Relaxed surfaces of NF3 (R3m)

Miller indices refer to the conventional cell with roughly a = 5.1 Å, c = 7.5 Å. A slab's termination, or an adsorbate's site, needn't be the most stable one. Unless it was free, the lattice is the bulk crystal's, which may come from another functional.

A (0001) slab (18 F and 6 N atoms), relaxed in r2SCAN+rVV10 with the first 8 atoms held:
24
Lattice="5.0057 0 0 -2.5029 4.3351 0 0 0 26.6721" pbc="T T F"
N 2.503 1.445 11.714
F 2.503 0.209 12.331
F 1.432 2.063 12.331
F 3.573 2.063 12.331
N 0 0 14.341
F 1.07 0.618 14.958
F 3.935 0.618 14.958
F 2.503 3.099 14.958
N 0 0 6.443
F 1.071 0.618 7.057
F 3.935 0.618 7.057
F 2.503 3.099 7.057
N 0 2.89 9.085
F 0 1.654 9.7
F -1.07 3.508 9.7
F 1.07 3.508 9.7
N 0 2.89 16.976
F 0 1.654 17.591
F -1.07 3.508 17.591
F 1.07 3.508 17.591
N 2.503 1.445 19.623
F 2.503 0.21 20.238
F 1.433 2.063 20.238
F 3.572 2.063 20.238

A (11-23) slab (21 F and 7 N atoms), relaxed in r2SCAN+rVV10 with the first 10 atoms held:
28
Lattice="3.9056 0 0 -0.6977 8.0549 0 0 0 25.3426" pbc="T T F"
N 2.499 2.115 10.434
F 1.627 1.132 10.859
F 2.999 2.582 11.634
F 0.929 6.517 11.896
N 1.802 5.504 12.246
F 0.929 4.521 12.671
F 2.301 5.97 13.446
F 0.929 1.851 13.708
N 1.802 0.838 14.058
F 0.232 7.91 14.483
F 2.346 4.429 6.426
N 3.211 3.409 6.783
F 2.329 2.419 7.171
F -0.224 3.855 7.998
F 1.678 7.777 8.197
N 2.525 6.765 8.617
F 1.625 5.814 9.054
F 2.996 7.273 9.808
F 1.626 3.129 10.082
F 2.303 1.303 15.255
F 0.245 5.251 15.552
N 1.111 4.23 15.908
F 0.23 3.249 16.317
F 1.598 4.687 17.113
F 0.198 0.514 17.321
N 0.398 7.611 17.756
F -0.453 6.627 18.224
F 1.548 0.114 18.932

A (01-12) slab (18 F and 6 N atoms), relaxed in r2SCAN+rVV10 with the first 8 atoms held:
24
Lattice="3.9056 0 0 0 5.0057 0 0 0 28.7875" pbc="T T F"
N 2.499 0 12.292
F 1.627 1.07 12.333
F 1.627 3.935 12.333
F 2.999 0 13.58
F 0.929 1.432 15.249
N 1.802 2.503 15.208
F 0.929 3.573 15.249
F 2.301 2.503 16.496
N 0.011 0 6.428
F 3.043 1.072 6.447
F 3.043 3.934 6.447
F 0.481 0 7.722
F 2.327 1.431 9.403
N 3.201 2.503 9.37
F 2.327 3.574 9.403
F 3.69 2.503 10.657
N 1.106 0 18.144
F 0.232 1.071 18.179
F 0.232 3.934 18.179
F 1.599 0 19.429
F 3.434 1.432 21.127
N 0.403 2.503 21.115
F 3.434 3.574 21.127
F 0.859 2.503 22.414

A (20-25) slab (27 F and 9 N atoms), relaxed in r2SCAN+rVV10 with the first 15 atoms held:
36
Lattice="5.0057 0 0 -2.5029 8.9335 0 0 0 24.2088" pbc="T T F"
F 1.432 1.794 10.1
F 3.573 1.794 10.1
F 0 6.007 10.284
N 0 4.644 10.512
F -1.07 4.507 11.375
F 1.07 4.507 11.375
F 2.503 8.721 11.559
N 2.503 7.358 11.787
F -1.432 7.221 12.65
F 1.432 7.221 12.65
F 2.503 2.501 12.834
N 2.503 1.138 13.062
F 1.432 1.001 13.924
F 3.573 1.001 13.924
F 0 5.215 14.109
F 0 6.806 6.421
N 0 5.441 6.644
F -1.07 5.299 7.503
F 1.07 5.299 7.503
F 0 0.56 7.68
N 2.503 8.135 7.954
F -1.434 8.025 8.818
F 1.434 8.025 8.818
F 2.503 3.235 8.93
N 2.503 1.883 9.235
N 0 3.85 14.352
F 1.069 3.722 15.213
F 3.937 3.722 15.213
F 2.503 7.913 15.403
N 2.503 6.551 15.655
F -1.434 6.43 16.518
F 1.434 6.43 16.518
F 2.503 1.705 16.697
N 2.503 0.345 16.949
F 1.433 0.225 17.812
F 3.572 0.225 17.812

A (10-14) slab (21 F and 7 N atoms), relaxed in r2SCAN+rVV10 with the first 12 atoms held:
28
Lattice="5.0057 0 0 0 6.3491 0 0 0 24.4996" pbc="T T F"
N 0 4.812 10.047
F 0 6.192 10.098
F 1.07 4.504 10.865
F 3.935 4.504 10.865
N 2.503 0.865 11.841
F 2.503 2.246 11.891
F 1.432 0.558 12.659
F 3.573 0.558 12.659
N 0 3.267 13.635
F 0 4.648 13.685
F 1.07 2.96 14.452
F 3.935 2.96 14.452
N 0 0.046 6.416
F 0 1.427 6.499
F 1.07 6.067 7.222
F 3.936 6.067 7.222
F 2.503 3.758 8.233
N 2.503 2.373 8.259
F 1.433 2.11 9.088
F 3.573 2.11 9.088
N 2.503 5.667 15.445
F 2.503 0.702 15.486
F 1.434 5.365 16.262
F 3.572 5.365 16.262
N 0 1.701 17.279
F 0 3.084 17.315
F 1.07 1.403 18.097
F 3.936 1.403 18.097

A (01-15) slab (21 F and 7 N atoms), relaxed in r2SCAN+rVV10 with the first 10 atoms held:
28
Lattice="5.0057 0 0 2.5029 7.6879 0 0 0 22.8102" pbc="T T F"
F 1.432 0.337 9.791
F 3.573 0.337 9.791
F 5.006 6.282 10.425
N 2.503 3.159 10.904
F 1.432 3.951 11.273
F 3.573 3.951 11.273
F 2.503 2.208 11.906
N 2.503 6.773 12.385
F 3.573 7.564 12.754
F 6.438 7.564 12.754
N 5.006 0.061 6.411
F 1.072 0.84 6.802
F 3.934 0.84 6.802
F 2.503 6.766 7.378
N 5.006 3.607 7.928
F 3.934 4.412 8.265
F 6.077 4.412 8.265
F 5.006 2.693 8.959
N 5.006 7.231 9.425
F 2.503 5.821 13.381
N 5.006 2.689 13.901
F 3.935 3.491 14.247
F 6.077 3.491 14.247
F 5.006 1.768 14.924
N 5.006 6.274 15.405
F 3.936 7.072 15.759
F 6.076 7.072 15.759
F 5.006 5.342 16.421
